Relaxed structures from a DFT study of a vacancy of O next to interstitial H in La2O3 (P-3m1)

They can include metastable forms and reference structures, such as a clean host or a free molecule. Learned potentials proposed many of the starting structures, and made any amorphous part.

A periodic cell (HLa48O71, charge -2, net moment 3 μB), relaxed in HSE06:
120
Lattice="0 13.5758 0 11.757 -6.7879 0 0 -6.7879 -12.2783" pbc="T T T"
O 5.913 -7.957 -11.389
O 9.799 -7.918 -11.386
O 0.018 -4.479 -11.387
O 3.901 -4.479 -11.387
O 7.825 -4.53 -11.386
O 11.707 -4.54 -11.386
O 9.763 -1.169 -11.388
O 1.96 -1.122 -11.385
O 5.877 -1.131 -11.386
O 3.969 2.247 -11.387
O 7.851 2.258 -11.386
La 1.96 -5.691 -10.781
La 0.021 4.534 -10.779
La 3.898 4.534 -10.779
La 7.849 -9.068 -10.726
La 5.824 -5.688 -10.745
La 9.773 -5.655 -10.726
La 7.827 -2.28 -10.726
La 0.013 -2.246 -10.723
La 3.906 -2.246 -10.723
La 5.903 1.132 -10.726
La 9.852 1.1 -10.745
La 1.959 1.186 -10.742
H 1.96 5.648 -10.182
O 9.811 -10.172 -9.188
O 7.84 -6.796 -9.192
O 11.752 -6.791 -9.183
O 1.959 -3.35 -9.19
O 5.864 -3.384 -9.188
O 9.764 -3.414 -9.204
O 3.925 -0.003 -9.183
O 7.835 -0.009 -9.193
O 5.912 3.374 -9.203
O 4.089 -6.689 -9.138
O 11.587 0.099 -9.138
O 1.96 3.183 -9.134
La 9.802 -7.922 -7.682
La 3.937 -4.537 -7.702
La 7.851 -4.52 -7.688
La 1.96 -1.148 -7.672
La 5.875 -1.134 -7.682
La 9.8 -1.11 -7.705
La 0.025 2.249 -7.702
La 3.895 2.249 -7.702
La 7.825 2.268 -7.688
La 11.739 2.251 -7.703
La 1.96 5.657 -7.741
La 5.876 5.679 -7.705
O 0.013 4.529 -7.064
O 3.906 4.529 -7.064
O 1.96 7.906 -7.061
O 11.754 -9.05 -7.006
O 9.801 -5.664 -7.023
O 5.908 -5.638 -6.993
O 3.922 -2.262 -7.005
O 7.833 -2.261 -7.025
O 1.96 1.092 -6.975
O 5.876 1.124 -7.022
O 9.768 1.149 -6.994
O 7.843 4.527 -7.025
O 9.807 -1.131 -5.258
O 1.96 5.659 -5.255
O 5.869 5.657 -5.257
O 9.799 -7.92 -5.238
O 3.916 -4.535 -5.247
O 7.858 -4.519 -5.244
O 1.96 -1.152 -5.209
O 5.878 -1.132 -5.238
O 0.007 2.267 -5.247
O 3.913 2.267 -5.246
O 7.818 2.269 -5.244
O 0.004 9.041 -5.247
La 11.75 -9.065 -4.571
La 5.89 -5.651 -4.583
La 9.807 -5.656 -4.588
La 3.926 -2.277 -4.571
La 7.845 -2.26 -4.588
La 1.96 1.124 -4.566
La 5.869 1.132 -4.588
La 9.786 1.137 -4.583
La 0.009 4.529 -4.601
La 3.911 4.529 -4.601
La 7.831 4.528 -4.588
La 1.959 7.911 -4.601
O 11.728 -6.77 -3.081
O 5.903 -3.411 -3.11
O 9.793 -3.378 -3.082
O 3.948 0.018 -3.081
O 7.857 0.005 -3.091
O 1.959 3.425 -3.1
O 5.884 3.41 -3.082
O 9.774 3.377 -3.11
O 0.001 6.766 -3.082
O 3.918 6.766 -3.081
O 7.82 6.792 -3.091
O 1.959 10.133 -3.073
La 7.822 -4.515 -1.556
La 9.803 -1.133 -1.556
La 7.854 2.273 -1.556
La 1.96 5.633 -1.559
La 5.874 5.654 -1.556
La 11.746 -4.543 -1.538
La 1.959 -1.135 -1.54
La 5.866 -1.111 -1.539
La 3.93 2.244 -1.538
La 9.81 5.677 -1.538
La 0.028 9.045 -1.538
La 3.891 9.045 -1.538
O 3.975 -2.297 -0.96
O 1.959 1.19 -0.959
O 11.701 4.491 -0.959
O 9.764 -5.638 -0.909
O 7.844 -2.261 -0.904
O 11.754 -2.26 -0.897
O 5.912 1.15 -0.909
O 9.793 1.126 -0.904
O 3.922 4.528 -0.897
O 7.832 4.527 -0.904
O 1.959 7.876 -0.902
O 5.883 7.914 -0.904

A periodic cell (HLa48O71, charge -3, net moment 2 μB), relaxed in HSE06:
120
Lattice="0 13.5758 0 11.757 -6.7879 0 0 -6.7879 -12.2783" pbc="T T T"
O 5.908 -7.97 -11.387
O 9.799 -7.92 -11.385
O 0.03 -4.477 -11.383
O 3.89 -4.477 -11.383
O 7.823 -4.532 -11.389
O 11.7 -4.53 -11.385
O 9.769 -1.182 -11.387
O 1.96 -1.119 -11.399
O 5.878 -1.132 -11.385
O 3.977 2.258 -11.385
O 7.853 2.256 -11.389
La 1.96 -5.759 -10.824
La 5.812 -5.696 -10.75
La 9.865 1.092 -10.75
La 0.081 4.567 -10.824
La 3.839 4.567 -10.824
La 7.847 -9.073 -10.726
La 9.772 -5.652 -10.725
La 7.83 -2.285 -10.726
La 0.022 -2.244 -10.724
La 3.897 -2.244 -10.724
La 5.905 1.136 -10.725
La 1.96 1.197 -10.749
H 1.96 5.647 -10.13
O 9.826 -10.167 -9.183
O 7.838 -6.811 -9.193
O 11.75 -6.785 -9.185
O 9.683 -3.462 -9.159
O 5.851 -3.379 -9.183
O 1.96 -3.241 -9.15
O 3.927 0.003 -9.185
O 7.838 -0.023 -9.193
O 5.994 3.325 -9.159
O 4.094 -6.686 -9.149
O 11.582 0.102 -9.149
O 1.96 3.171 -9.143
La 9.803 -7.928 -7.679
La 3.94 -4.527 -7.713
La 7.86 -4.521 -7.692
La 1.96 -1.152 -7.667
La 5.874 -1.14 -7.678
La 9.796 -1.115 -7.715
La 0.023 2.248 -7.711
La 3.897 2.248 -7.711
La 7.817 2.267 -7.692
La 11.736 2.261 -7.713
La 1.96 5.665 -7.747
La 5.881 5.673 -7.715
O 0.012 4.529 -7.079
O 3.908 4.529 -7.079
O 1.96 7.921 -7.079
O 11.749 -9.046 -6.987
O 9.808 -5.677 -7.018
O 5.901 -5.646 -7.004
O 3.928 -2.258 -6.987
O 7.827 -2.259 -7.018
O 1.96 1.103 -6.972
O 5.869 1.111 -7.018
O 9.776 1.142 -7.004
O 7.849 4.529 -7.018
O 3.923 -4.532 -5.26
O 7.86 -4.523 -5.252
O 9.807 -1.135 -5.268
O 0.011 2.276 -5.259
O 3.909 2.276 -5.259
O 7.817 2.265 -5.252
O 11.754 2.256 -5.26
O 1.96 5.665 -5.267
O 5.869 5.653 -5.269
O 9.797 -7.93 -5.232
O 1.96 -1.15 -5.199
O 5.88 -1.142 -5.231
La 11.749 -9.067 -4.559
La 5.893 -5.652 -4.593
La 9.817 -5.661 -4.588
La 3.928 -2.279 -4.558
La 7.847 -2.268 -4.589
La 1.96 1.132 -4.563
La 5.86 1.127 -4.588
La 9.784 1.136 -4.593
La 0.013 4.533 -4.61
La 3.907 4.532 -4.609
La 7.83 4.52 -4.589
La 1.96 7.926 -4.608
O 11.656 -6.717 -3.105
O 5.924 -3.433 -3.133
O 9.79 -3.373 -3.086
O 7.867 0.005 -3.091
O 11.754 -0.026 -3.089
O 4.021 0.07 -3.104
O 5.887 3.415 -3.086
O 9.753 3.355 -3.133
O 1.96 3.452 -3.133
O 3.923 6.762 -3.089
O 7.81 6.792 -3.091
O 1.96 10.038 -3.108
La 7.811 -4.513 -1.56
La 1.96 -1.13 -1.555
La 9.802 -1.134 -1.557
La 7.866 2.275 -1.56
La 1.96 5.625 -1.568
La 5.875 5.654 -1.557
La 11.733 -4.55 -1.54
La 5.867 -1.097 -1.54
La 3.943 2.238 -1.54
La 9.81 5.691 -1.54
La 0.039 9.036 -1.541
La 3.881 9.036 -1.541
O 3.987 -2.305 -1.038
O 1.96 1.211 -1.029
O 11.69 4.483 -1.038
O 9.746 -5.629 -0.904
O 7.844 -2.261 -0.907
O 11.753 -2.259 -0.902
O 9.796 1.122 -0.902
O 5.931 1.159 -0.904
O 3.924 4.528 -0.902
O 7.833 4.527 -0.907
O 1.96 7.857 -0.9
O 5.881 7.91 -0.902

A periodic cell (HLa48O71, charge -2, net moment 3 μB), relaxed in DD-r2SCAN (22.5% exact exchange):
120
Lattice="0 13.59 0 11.7693 -6.795 0 0 -6.795 -12.2225" pbc="T T T"
O 5.919 -7.963 -11.333
O 9.809 -7.926 -11.328
O 0.017 -4.484 -11.333
O 3.906 -4.484 -11.333
O 7.834 -4.533 -11.328
O 11.721 -4.545 -11.333
O 9.774 -1.168 -11.333
O 1.961 -1.123 -11.332
O 5.883 -1.131 -11.328
O 3.972 2.25 -11.333
O 7.858 2.262 -11.328
La 7.856 -9.075 -10.671
La 1.962 -5.703 -10.731
La 5.833 -5.691 -10.692
La 9.786 -5.66 -10.671
La 7.837 -2.28 -10.671
La 0.013 -2.249 -10.669
La 3.91 -2.249 -10.669
La 5.906 1.135 -10.671
La 9.86 1.104 -10.692
La 1.962 1.184 -10.69
La 0.028 4.543 -10.728
La 3.895 4.543 -10.728
H 1.961 5.656 -10.128
O 7.846 -6.801 -9.152
O 9.781 -3.414 -9.159
O 7.846 -0.006 -9.152
O 5.911 3.381 -9.159
O 9.821 -10.186 -9.149
O 4.081 -6.701 -9.095
O 1.962 -3.358 -9.149
O 5.871 -3.391 -9.149
O 0 0 -9.145
O 3.923 0 -9.145
O 11.611 0.094 -9.095
O 1.962 3.201 -9.092
La 9.812 -7.931 -7.653
La 3.938 -4.539 -7.672
La 7.857 -4.527 -7.66
La 5.88 -1.136 -7.653
La 9.812 -1.113 -7.675
La 0.023 2.256 -7.671
La 3.9 2.256 -7.671
La 7.835 2.268 -7.66
La 11.755 2.256 -7.672
La 1.962 5.666 -7.707
La 5.88 5.682 -7.675
La 1.962 -1.144 -7.642
O 11.767 -9.057 -6.979
O 9.811 -5.67 -6.997
O 5.912 -5.645 -6.967
O 3.925 -2.262 -6.979
O 7.84 -2.263 -7
O 5.881 1.125 -6.997
O 9.781 1.15 -6.967
O 0.013 4.535 -7.029
O 3.91 4.535 -7.029
O 7.852 4.532 -7
O 1.962 7.919 -7.025
O 1.962 1.098 -6.946
O 9.808 -7.929 -5.211
O 3.921 -4.536 -5.217
O 7.866 -4.524 -5.218
O 1.962 -1.151 -5.182
O 5.884 -1.134 -5.211
O 9.815 -1.132 -5.229
O 0.005 2.271 -5.217
O 3.918 2.271 -5.217
O 7.826 2.271 -5.218
O 1.962 5.668 -5.22
O 5.877 5.663 -5.229
O 0.002 9.054 -5.217
La 5.896 -5.657 -4.558
La 9.817 -5.662 -4.562
La 7.852 -2.263 -4.563
La 5.875 1.133 -4.562
La 9.797 1.138 -4.558
La 0.008 4.535 -4.574
La 3.915 4.535 -4.574
La 7.84 4.532 -4.563
La 1.962 7.924 -4.572
La 11.764 -9.07 -4.541
La 3.928 -2.275 -4.541
La 1.962 1.126 -4.536
O 11.739 -6.777 -3.072
O 5.914 -3.415 -3.093
O 9.803 -3.383 -3.066
O 3.953 0.017 -3.072
O 7.861 0.004 -3.074
O 11.766 -0.017 -3.066
O 1.961 3.431 -3.085
O 5.89 3.412 -3.066
O 9.778 3.38 -3.093
O 3.926 6.778 -3.066
O 7.831 6.799 -3.074
O 1.961 10.148 -3.065
La 7.832 -4.519 -1.555
La 9.812 -1.133 -1.553
La 7.86 2.276 -1.555
La 1.962 5.642 -1.559
La 5.88 5.662 -1.553
La 11.758 -4.544 -1.54
La 1.962 -1.136 -1.527
La 5.876 -1.113 -1.539
La 3.934 2.251 -1.54
La 9.816 5.682 -1.54
La 0.024 9.053 -1.539
La 3.899 9.053 -1.539
O 3.983 -2.301 -0.973
O 1.961 1.197 -0.972
O 11.709 4.494 -0.972
O 9.776 -5.644 -0.909
O 7.854 -2.263 -0.902
O 11.766 -2.26 -0.898
O 9.802 1.127 -0.902
O 5.916 1.151 -0.909
O 3.926 4.535 -0.898
O 7.839 4.532 -0.902
O 1.962 7.887 -0.905
O 5.891 7.922 -0.902

A periodic cell (HLa48O71, charge -3, net moment 2 μB), relaxed in DD-r2SCAN (22.5% exact exchange):
120
Lattice="0 13.59 0 11.7693 -6.795 0 0 -6.795 -12.2225" pbc="T T T"
O 5.918 -7.975 -11.328
O 9.81 -7.925 -11.325
O 0.028 -4.476 -11.325
O 3.895 -4.476 -11.325
O 7.83 -4.534 -11.329
O 11.71 -4.536 -11.327
O 9.775 -1.18 -11.328
O 1.962 -1.116 -11.341
O 5.883 -1.13 -11.325
O 3.982 2.259 -11.327
O 7.862 2.261 -11.329
La 1.962 -5.764 -10.766
La 0.082 4.575 -10.766
La 3.841 4.575 -10.766
La 7.855 -9.079 -10.669
La 5.817 -5.698 -10.696
La 9.782 -5.655 -10.667
La 7.838 -2.284 -10.669
La 0.022 -2.244 -10.668
La 3.901 -2.244 -10.667
La 5.91 1.14 -10.667
La 9.875 1.097 -10.696
La 1.961 1.201 -10.695
H 1.962 5.655 -10.081
O 9.833 -10.178 -9.14
O 7.845 -6.81 -9.149
O 11.767 -6.79 -9.141
O 4.086 -6.696 -9.1
O 9.708 -3.454 -9.116
O 5.859 -3.383 -9.14
O 1.961 -3.26 -9.107
O 3.926 0.005 -9.141
O 7.848 -0.015 -9.149
O 11.606 0.099 -9.1
O 1.962 3.192 -9.095
O 5.985 3.34 -9.116
La 3.939 -4.528 -7.679
La 7.863 -4.526 -7.661
La 9.808 -1.117 -7.684
La 0.021 2.256 -7.677
La 3.902 2.256 -7.677
La 7.83 2.269 -7.661
La 11.753 2.267 -7.679
La 1.962 5.673 -7.71
La 5.884 5.678 -7.684
La 9.814 -7.933 -7.646
La 1.962 -1.145 -7.633
La 5.878 -1.138 -7.646
O 11.762 -9.051 -6.957
O 9.816 -5.68 -6.99
O 5.904 -5.65 -6.973
O 3.93 -2.256 -6.957
O 7.835 -2.26 -6.99
O 5.876 1.115 -6.99
O 9.788 1.145 -6.973
O 0.011 4.536 -7.039
O 3.912 4.536 -7.039
O 7.858 4.535 -6.99
O 1.962 7.932 -7.038
O 1.962 1.109 -6.94
O 9.807 -7.935 -5.203
O 3.927 -4.532 -5.227
O 7.866 -4.526 -5.223
O 1.962 -1.146 -5.172
O 5.886 -1.14 -5.203
O 9.815 -1.134 -5.237
O 0.008 2.28 -5.226
O 3.915 2.28 -5.226
O 7.826 2.269 -5.223
O 11.765 2.263 -5.227
O 1.961 5.673 -5.227
O 5.877 5.661 -5.237
La 5.897 -5.656 -4.565
La 9.824 -5.664 -4.56
La 7.853 -2.268 -4.561
La 5.868 1.131 -4.56
La 9.796 1.139 -4.565
La 0.011 4.539 -4.578
La 3.912 4.539 -4.578
La 7.839 4.527 -4.561
La 1.962 7.938 -4.577
La 11.763 -9.07 -4.525
La 3.929 -2.275 -4.525
La 1.962 1.135 -4.529
O 11.675 -6.73 -3.092
O 5.932 -3.431 -3.112
O 9.8 -3.376 -3.07
O 7.872 0.006 -3.074
O 11.761 -0.019 -3.071
O 4.017 0.065 -3.092
O 5.893 3.419 -3.07
O 9.76 3.364 -3.112
O 1.962 3.455 -3.111
O 3.931 6.776 -3.071
O 7.821 6.801 -3.074
O 1.962 10.066 -3.094
La 7.822 -4.515 -1.556
La 9.811 -1.132 -1.552
La 7.871 2.28 -1.556
La 1.962 5.635 -1.564
La 5.881 5.663 -1.552
La 11.747 -4.549 -1.536
La 1.962 -1.13 -1.547
La 5.875 -1.098 -1.536
La 3.945 2.246 -1.536
La 9.817 5.697 -1.536
La 0.034 9.048 -1.537
La 3.889 9.048 -1.537
O 3.995 -2.307 -1.044
O 1.961 1.218 -1.036
O 11.697 4.488 -1.044
O 9.758 -5.633 -0.904
O 7.854 -2.261 -0.903
O 11.765 -2.257 -0.9
O 9.803 1.125 -0.898
O 5.934 1.162 -0.904
O 3.928 4.538 -0.9
O 7.838 4.534 -0.903
O 1.961 7.869 -0.902
O 5.889 7.92 -0.898

A periodic cell (HLa48O71, charge -2, net moment 3 μB), relaxed in r2SCAN:
120
Lattice="0 13.632 0 11.8057 -6.816 0 0 -6.816 -12.2535" pbc="T T T"
O 5.935 -7.987 -11.361
O 9.84 -7.95 -11.358
O 11.758 -4.557 -11.36
O 0.018 -4.499 -11.36
O 3.918 -4.499 -11.36
O 7.86 -4.546 -11.359
O 9.806 -1.171 -11.361
O 1.968 -1.128 -11.359
O 5.901 -1.134 -11.358
O 3.983 2.258 -11.36
O 7.881 2.27 -11.359
La 7.879 -9.102 -10.697
La 1.968 -5.715 -10.749
La 5.855 -5.706 -10.717
La 9.818 -5.677 -10.697
La 0.012 -2.258 -10.695
La 3.923 -2.258 -10.695
La 7.862 -2.285 -10.697
La 5.923 1.139 -10.698
La 9.886 1.11 -10.717
La 1.968 1.185 -10.714
La 0.024 4.555 -10.746
La 3.912 4.555 -10.746
H 1.968 5.674 -10.171
O 9.849 -10.218 -9.174
O 7.87 -6.821 -9.177
O 11.804 -6.816 -9.169
O 1.968 -3.374 -9.174
O 5.891 -3.402 -9.173
O 9.813 -3.422 -9.185
O 3.937 0 -9.168
O 7.87 -0.005 -9.177
O 5.928 3.394 -9.185
O 4.092 -6.724 -9.119
O 11.649 0.092 -9.119
O 1.968 3.216 -9.116
La 9.842 -7.954 -7.675
La 3.949 -4.556 -7.694
La 7.881 -4.539 -7.681
La 1.968 -1.148 -7.666
La 5.899 -1.138 -7.675
La 9.843 -1.116 -7.696
La 0.023 2.263 -7.693
La 3.912 2.263 -7.693
La 7.86 2.277 -7.681
La 11.792 2.26 -7.694
La 1.968 5.681 -7.732
La 5.898 5.7 -7.696
O 11.802 -9.087 -7
O 5.931 -5.662 -6.985
O 9.84 -5.686 -7.015
O 3.938 -2.271 -7
O 7.865 -2.269 -7.017
O 1.968 1.1 -6.968
O 5.901 1.13 -7.014
O 9.81 1.154 -6.985
O 0.011 4.548 -7.047
O 3.924 4.548 -7.047
O 7.876 4.547 -7.017
O 1.968 7.941 -7.044
O 9.839 -7.952 -5.226
O 3.932 -4.552 -5.231
O 7.889 -4.536 -5.229
O 1.968 -1.155 -5.201
O 5.902 -1.136 -5.226
O 9.846 -1.134 -5.241
O 0.005 2.276 -5.231
O 3.93 2.276 -5.23
O 7.852 2.28 -5.229
O 1.968 5.683 -5.235
O 5.895 5.682 -5.241
O 0.003 9.08 -5.231
La 11.8 -9.099 -4.555
La 5.913 -5.674 -4.566
La 9.846 -5.678 -4.571
La 3.941 -2.283 -4.555
La 7.876 -2.267 -4.571
La 5.895 1.138 -4.571
La 9.828 1.142 -4.566
La 0.007 4.548 -4.583
La 3.928 4.548 -4.583
La 7.864 4.549 -4.571
La 1.968 7.945 -4.583
La 1.968 1.129 -4.55
O 11.78 -6.801 -3.075
O 5.924 -3.42 -3.099
O 9.834 -3.393 -3.075
O 3.961 0.015 -3.075
O 7.886 0.004 -3.084
O 1.967 3.434 -3.09
O 5.907 3.423 -3.075
O 9.817 3.396 -3.099
O -0.001 6.798 -3.075
O 3.936 6.798 -3.074
O 7.856 6.82 -3.084
O 1.967 10.183 -3.068
La 7.856 -4.533 -1.56
La 1.968 -1.14 -1.551
La 9.843 -1.137 -1.559
La 7.884 2.283 -1.56
La 1.968 5.659 -1.563
La 5.898 5.679 -1.559
La 11.797 -4.56 -1.545
La 5.891 -1.117 -1.544
La 3.944 2.256 -1.545
La 9.85 5.699 -1.544
La 0.025 9.085 -1.544
La 3.91 9.084 -1.544
O 3.987 -2.304 -0.959
O 1.967 1.191 -0.959
O 11.754 4.512 -0.959
O 9.805 -5.661 -0.911
O 7.877 -2.269 -0.906
O 11.802 -2.268 -0.9
O 9.834 1.132 -0.906
O 5.936 1.155 -0.911
O 3.939 4.548 -0.9
O 7.864 4.547 -0.906
O 1.968 7.91 -0.905
O 5.907 7.947 -0.906

A periodic cell (HLa48O71, charge -3, net moment 2 μB), relaxed in r2SCAN:
120
Lattice="0 13.632 0 11.8057 -6.816 0 0 -6.816 -12.2535" pbc="T T T"
O 5.933 -7.997 -11.355
O 9.84 -7.95 -11.355
O 0.027 -4.494 -11.352
O 3.908 -4.494 -11.352
O 7.857 -4.547 -11.36
O 11.75 -4.547 -11.354
O 9.808 -1.181 -11.355
O 1.968 -1.122 -11.367
O 5.901 -1.134 -11.355
O 3.991 2.269 -11.353
O 7.883 2.269 -11.36
La 1.968 -5.774 -10.782
La 0.077 4.587 -10.782
La 3.859 4.587 -10.782
La 7.878 -9.106 -10.695
La 5.843 -5.712 -10.719
La 9.815 -5.673 -10.694
La 0.02 -2.253 -10.694
La 3.915 -2.253 -10.694
La 7.863 -2.29 -10.695
La 5.926 1.143 -10.694
La 9.898 1.104 -10.719
La 1.968 1.199 -10.717
H 1.968 5.675 -10.141
O 9.859 -10.211 -9.167
O 7.869 -6.83 -9.174
O 11.8 -6.81 -9.167
O 5.882 -3.395 -9.167
O 3.941 0.006 -9.167
O 7.872 -0.014 -9.174
O 4.093 -6.722 -9.125
O 9.74 -3.464 -9.143
O 1.968 -3.278 -9.136
O 11.648 0.094 -9.125
O 1.968 3.213 -9.12
O 6.001 3.352 -9.143
La 9.844 -7.957 -7.669
La 3.95 -4.545 -7.701
La 7.887 -4.539 -7.682
La 1.968 -1.15 -7.661
La 5.897 -1.141 -7.669
La 9.839 -1.12 -7.705
La 0.02 2.264 -7.7
La 3.915 2.264 -7.7
La 7.854 2.277 -7.682
La 11.791 2.271 -7.701
La 1.968 5.688 -7.738
La 5.902 5.696 -7.705
O 0.009 4.549 -7.057
O 3.926 4.549 -7.057
O 1.968 7.955 -7.057
O 11.797 -9.081 -6.981
O 5.923 -5.667 -6.992
O 9.846 -5.696 -7.008
O 3.944 -2.265 -6.981
O 7.86 -2.266 -7.008
O 1.968 1.113 -6.965
O 5.895 1.12 -7.008
O 9.818 1.149 -6.992
O 7.881 4.551 -7.008
O 9.838 -7.959 -5.217
O 3.938 -4.546 -5.241
O 7.889 -4.538 -5.233
O 1.968 -1.15 -5.202
O 5.903 -1.143 -5.217
O 9.846 -1.136 -5.248
O 0.009 2.285 -5.239
O 3.926 2.285 -5.239
O 7.852 2.278 -5.233
O 11.803 2.27 -5.241
O 1.968 5.688 -5.245
O 5.895 5.68 -5.248
La 5.913 -5.673 -4.574
La 9.854 -5.681 -4.569
La 7.877 -2.272 -4.57
La 5.887 1.135 -4.569
La 9.828 1.143 -4.574
La 7.864 4.544 -4.57
La 0.011 4.551 -4.589
La 3.924 4.551 -4.589
La 1.968 7.959 -4.588
La 11.803 -9.098 -4.539
La 3.938 -2.282 -4.539
La 1.968 1.135 -4.543
O 11.714 -6.752 -3.092
O 5.941 -3.437 -3.115
O 9.831 -3.387 -3.077
O 7.895 0.006 -3.082
O 11.802 -0.02 -3.08
O 4.027 0.064 -3.092
O 5.91 3.429 -3.077
O 9.8 3.379 -3.115
O 1.968 3.458 -3.115
O 3.939 6.796 -3.079
O 7.846 6.822 -3.082
O 1.968 10.1 -3.094
La 7.846 -4.529 -1.562
La 1.968 -1.133 -1.561
La 9.842 -1.136 -1.558
La 7.895 2.287 -1.562
La 1.968 5.654 -1.569
La 5.899 5.68 -1.558
La 11.785 -4.564 -1.542
La 5.891 -1.103 -1.542
La 3.955 2.251 -1.542
La 9.85 5.713 -1.542
La 0.035 9.079 -1.542
La 3.9 9.079 -1.542
O 3.999 -2.309 -1.024
O 1.968 1.214 -1.017
O 11.742 4.507 -1.023
O 9.788 -5.651 -0.904
O 7.877 -2.268 -0.906
O 11.801 -2.265 -0.902
O 9.836 1.129 -0.902
O 5.953 1.165 -0.904
O 7.864 4.548 -0.906
O 3.94 4.551 -0.902
O 1.968 7.894 -0.899
O 5.905 7.945 -0.902
